Relaxed structures: Pmn21 Cu2ZnSiS4(110) on Pnma Ca2Sn(101)

2 cells of Cu2ZnSiS4(110) on 2 of Ca2Sn(101), with [1-10] along [010]; the film is strained by +4.1% and +1.5% in the plane and −2.4% along its normal. The learned potential PET-MAD placed the film on the substrate, for up to three pairs of terminations. DFT then relaxed up to 6 Å on each side of the interface, with the rest of the substrate held and the rest of the film rigid, and the same atoms of each slab alone.

The interface (64 Ca, 32 Cu, 64 S, 16 Si, 32 Sn and 16 Zn atoms), relaxed in r2SCAN+rVV10:
224
Lattice="10.081 0 0 0 12.3843 0 0 0 56" pbc="T T F"
Ca 3.784 9.525 7.24
Ca 8.825 9.525 7.24
Sn 1.257 11.83 7.335
Sn 6.298 11.83 7.335
Ca 1.254 2.568 7.781
Ca 6.295 2.568 7.781
Ca 3.774 5.655 7.817
Ca 8.814 5.655 7.817
Sn 1.252 7.322 8.374
Sn 6.293 7.322 8.374
Ca 3.779 0.244 8.849
Ca 8.819 0.244 8.849
Ca 1.262 10.075 9.901
Ca 6.303 10.075 9.901
Sn 3.776 3.197 10.005
Sn 8.817 3.197 10.005
Ca 1.256 5.025 10.622
Ca 6.296 5.025 10.622
Ca 3.782 7.688 11.05
Ca 8.823 7.688 11.05
Ca 1.261 1.169 11.325
Ca 6.301 1.169 11.325
Sn 3.782 10.94 11.589
Sn 8.822 10.94 11.589
Sn 1.26 6.888 13.172
Sn 6.301 6.888 13.172
Ca 3.78 4.223 13.293
Ca 8.821 4.223 13.293
Ca 1.26 10.187 13.569
Ca 6.301 10.187 13.569
Ca 3.78 0.509 13.968
Ca 8.821 0.509 13.968
Sn 1.26 2.299 14.502
Sn 6.301 2.299 14.502
Ca 3.78 7.743 14.832
Ca 8.821 7.743 14.832
Ca 1.26 5.116 15.88
Ca 6.301 5.116 15.88
Sn 3.78 10.56 16.21
Sn 8.821 10.56 16.21
Ca 1.26 12.349 16.744
Ca 6.301 12.349 16.744
Ca 3.78 2.672 17.143
Ca 8.821 2.672 17.143
Ca 1.26 8.635 17.419
Ca 6.301 8.635 17.419
Sn 3.78 5.971 17.54
Sn 8.821 5.971 17.54
Sn 1.26 1.839 19.258
Sn 6.301 1.839 19.258
Ca 3.78 11.559 19.379
Ca 8.821 11.559 19.379
Ca 1.26 5.138 19.654
Ca 6.301 5.138 19.654
Ca 3.78 7.845 20.054
Ca 8.821 7.845 20.054
Sn 1.26 9.634 20.588
Sn 6.301 9.634 20.588
Ca 3.78 2.694 20.918
Ca 8.821 2.694 20.918
Ca 1.26 0.067 21.966
Ca 6.301 0.067 21.966
Sn 3.78 5.511 22.295
Sn 8.821 5.511 22.295
Ca 1.26 7.301 22.829
Ca 6.301 7.301 22.829
Ca 3.78 10.007 23.229
Ca 8.821 10.007 23.229
Ca 1.26 3.587 23.504
Ca 6.301 3.587 23.504
Sn 3.78 0.922 23.625
Sn 8.821 0.922 23.625
Sn 6.327 9.55 25.076
Sn 1.146 9.114 25.338
Ca 9.125 6.348 25.42
Ca 3.572 6.586 25.521
Ca 1.27 0.127 25.641
Ca 6.279 0.325 25.825
Ca 3.704 2.808 26.07
Ca 8.794 2.723 26.468
Sn 6.255 4.407 26.607
Ca 3.704 10.253 26.665
Sn 1.222 4.509 26.976
Ca 8.82 10.252 27.002
Ca 6.574 7.371 27.187
Sn 3.854 0.554 28.115
Ca 1.121 7.5 28.309
Sn 4.032 8.014 28.523
Ca 3.858 5.033 28.74
Sn 8.49 0.515 28.782
Ca 1.277 1.987 29.163
Ca 6.106 2.372 29.401
Sn 8.478 8.201 29.437
Ca 6.094 10.609 29.433
Zn 6.014 7.346 30.051
Ca 9.055 5.329 30.464
Zn 3.75 0.001 30.634
Ca 9.695 10.804 30.861
S 4.049 3.549 31.028
Cu 3.663 7.536 31.012
S 1.534 6.627 31.333
S 3.978 9.989 31.267
S 1.54 0.421 31.4
Cu 7.711 0.743 31.366
Cu 2.143 4.511 31.661
Cu 7.574 7.672 31.908
S 7.259 3.669 31.973
S 7.262 9.925 32.329
S 5.464 0.428 32.381
Si 5.338 4.482 32.472
S 5.366 6.642 32.474
Si 5.306 10.679 32.723
S 0.828 3.429 33.125
S 0.859 9.58 33.146
Si 0.929 1.246 33.234
Si 0.865 7.428 33.215
S 8.969 0.547 33.475
S 8.926 6.694 33.535
Cu 8.825 4.374 33.554
Cu 8.954 10.645 33.753
Cu 4.538 1.425 34.253
S 4.609 3.723 34.371
Cu 4.456 7.629 34.353
S 4.56 9.915 34.578
S 2.362 0.606 34.69
Zn 2.34 4.418 34.724
S 2.302 6.779 34.679
Zn 2.307 10.608 34.716
Zn 8.195 1.298 35.631
S 8.24 3.672 35.666
Zn 8.165 7.476 35.673
S 8.222 9.849 35.728
S 5.949 0.612 35.963
Cu 6.083 4.475 35.988
S 5.931 6.769 35.977
Cu 6.123 10.726 36.062
Cu 1.66 1.369 36.742
Cu 1.66 7.561 36.742
S 1.561 3.659 36.847
S 1.561 9.852 36.847
S 9.695 0.366 37.183
Si 9.622 4.403 37.158
S 9.695 6.558 37.183
Si 9.622 10.595 37.158
Si 5.297 1.314 37.9
S 5.215 3.471 37.875
Si 5.297 7.506 37.9
S 5.215 9.663 37.875
S 3.283 0.566 38.214
S 3.283 6.758 38.214
Cu 3.163 4.468 38.327
Cu 3.163 10.66 38.327
Cu 8.843 1.375 39.07
S 8.962 3.673 39.074
Cu 8.843 7.567 39.07
S 8.962 9.866 39.074
S 6.684 0.585 39.368
Zn 6.702 4.407 39.409
S 6.684 6.778 39.368
Zn 6.702 10.599 39.409
Zn 2.5 1.306 40.334
Zn 2.5 7.498 40.334
S 2.517 3.673 40.382
S 2.517 9.865 40.382
S 0.255 0.583 40.669
Cu 0.357 4.478 40.666
S 0.255 6.775 40.669
Cu 0.357 10.67 40.666
Cu 6.04 1.369 41.427
Cu 6.04 7.561 41.427
S 5.941 3.659 41.531
S 5.941 9.852 41.531
Si 3.921 4.403 41.842
Si 3.921 10.595 41.842
S 3.994 0.366 41.867
S 3.994 6.558 41.867
Si 9.677 1.314 42.584
S 9.595 3.471 42.56
Si 9.677 7.506 42.584
S 9.595 9.663 42.56
S 7.663 0.566 42.898
S 7.663 6.758 42.898
Cu 7.543 4.468 43.011
Cu 7.543 10.66 43.011
Cu 3.142 1.375 43.754
S 3.261 3.673 43.758
Cu 3.142 7.567 43.754
S 3.261 9.866 43.758
S 0.996 0.578 44.039
S 0.996 6.77 44.039
Zn 1.018 4.411 44.073
Zn 1.018 10.603 44.073
Zn 6.88 1.315 45.02
S 6.86 3.696 45.044
Zn 6.88 7.507 45.02
S 6.86 9.888 45.044
S 4.637 0.588 45.353
S 4.637 6.78 45.353
Cu 4.686 4.465 45.477
Cu 4.686 10.657 45.477
Cu 0.432 1.297 46.126
Cu 0.432 7.489 46.126
S 0.194 3.593 46.159
S 0.194 9.785 46.159
S 8.416 0.359 46.55
Si 8.297 4.391 46.512
S 8.416 6.551 46.55
Si 8.297 10.583 46.512
Cu 1.895 4.668 47.109
Cu 1.895 10.86 47.109
Si 3.881 1.262 47.287
Si 3.881 7.454 47.287
S 3.763 3.443 47.363
S 3.763 9.636 47.363
S 1.933 0.598 47.688
S 1.933 6.79 47.688
Cu 7.09 1.528 47.927
Cu 7.09 7.721 47.927
Zn 5.563 4.629 48.113
Zn 5.563 10.821 48.113
S 7.614 3.658 48.398
S 7.614 9.85 48.398
S 5.245 0.587 48.797
S 5.245 6.779 48.797

The strained slab of Pmn21 Cu2ZnSiS4(110) alone (32 Cu, 64 S, 16 Si and 16 Zn atoms), relaxed in r2SCAN+rVV10:
128
Lattice="10.081 0 0 0 12.3843 0 0 0 32" pbc="T T F"
S 3.973 3.666 7.063
S 3.973 9.858 7.063
S 1.593 0.542 7.466
S 1.593 6.735 7.466
Zn 3.63 1.529 7.775
Zn 3.63 7.722 7.776
Cu 2.113 4.599 7.915
Cu 2.113 10.792 7.915
S 7.276 3.683 8.203
S 7.276 9.875 8.203
S 5.425 0.332 8.516
S 5.424 6.524 8.516
Si 5.32 4.334 8.593
Si 5.32 10.526 8.593
Cu 7.282 1.551 8.748
Cu 7.282 7.743 8.749
S 0.795 3.442 9.302
S 0.795 9.634 9.302
Si 0.904 1.274 9.351
Si 0.904 7.466 9.351
S 8.998 0.493 9.701
Cu 8.803 4.4 9.742
S 8.998 6.685 9.701
Cu 8.803 10.593 9.741
Cu 4.513 1.365 10.398
Cu 4.513 7.557 10.398
S 4.563 3.67 10.522
S 4.563 9.862 10.522
S 2.328 0.591 10.831
S 2.328 6.783 10.831
Zn 2.306 4.402 10.854
Zn 2.306 10.594 10.854
Zn 8.193 1.303 11.795
S 8.219 3.663 11.829
Zn 8.193 7.495 11.795
S 8.219 9.856 11.829
S 5.936 0.567 12.102
Cu 6.056 4.464 12.113
S 5.936 6.759 12.102
Cu 6.056 10.656 12.113
Cu 1.652 1.355 12.874
Cu 1.652 7.547 12.874
S 1.552 3.646 12.978
S 1.552 9.838 12.978
S 9.687 0.352 13.314
Si 9.614 4.389 13.289
S 9.687 6.545 13.314
Si 9.614 10.581 13.289
Si 5.288 1.301 14.031
S 5.206 3.457 14.007
Si 5.288 7.493 14.031
S 5.206 9.649 14.007
S 3.274 0.552 14.345
S 3.274 6.744 14.345
Cu 3.154 4.454 14.458
Cu 3.154 10.646 14.458
Cu 8.834 1.361 15.201
S 8.954 3.66 15.205
Cu 8.834 7.554 15.201
S 8.954 9.852 15.205
S 6.676 0.572 15.5
Zn 6.693 4.393 15.54
S 6.676 6.764 15.5
Zn 6.693 10.585 15.54
Zn 2.491 1.292 16.465
S 2.508 3.659 16.514
Zn 2.491 7.485 16.465
S 2.508 9.851 16.514
S 0.246 0.569 16.8
Cu 0.348 4.464 16.798
S 0.246 6.761 16.8
Cu 0.348 10.656 16.798
Cu 6.032 1.355 17.558
Cu 6.032 7.547 17.558
S 5.932 3.646 17.663
S 5.932 9.838 17.663
S 3.986 0.352 17.999
Si 3.913 4.389 17.974
S 3.986 6.545 17.999
Si 3.913 10.581 17.974
Si 9.668 1.301 18.716
S 9.586 3.457 18.691
Si 9.668 7.493 18.716
S 9.586 9.649 18.691
S 7.654 0.552 19.029
S 7.654 6.744 19.029
Cu 7.534 4.454 19.143
Cu 7.534 10.646 19.143
Cu 3.133 1.361 19.886
S 3.253 3.66 19.89
Cu 3.133 7.554 19.886
S 3.253 9.852 19.89
S 0.987 0.564 20.17
Zn 1.009 4.397 20.205
S 0.987 6.757 20.17
Zn 1.009 10.589 20.205
Zn 6.871 1.301 21.152
S 6.851 3.682 21.176
Zn 6.871 7.493 21.152
S 6.851 9.874 21.176
S 4.628 0.574 21.485
S 4.628 6.766 21.485
Cu 4.678 4.452 21.608
Cu 4.678 10.644 21.608
Cu 0.424 1.283 22.258
S 0.185 3.579 22.29
Cu 0.424 7.476 22.258
S 0.185 9.771 22.29
Si 8.289 4.378 22.643
Si 8.289 10.57 22.643
S 8.408 0.345 22.681
S 8.408 6.537 22.681
Cu 1.887 4.654 23.24
Cu 1.887 10.846 23.24
Si 3.872 1.248 23.418
Si 3.872 7.44 23.418
S 3.755 3.43 23.494
S 3.755 9.622 23.494
S 1.924 0.584 23.819
S 1.924 6.777 23.819
Cu 7.082 1.515 24.058
Cu 7.082 7.707 24.058
Zn 5.554 4.615 24.244
Zn 5.554 10.807 24.244
S 7.606 3.644 24.53
S 7.606 9.836 24.53
S 5.237 0.573 24.929
S 5.237 6.765 24.929
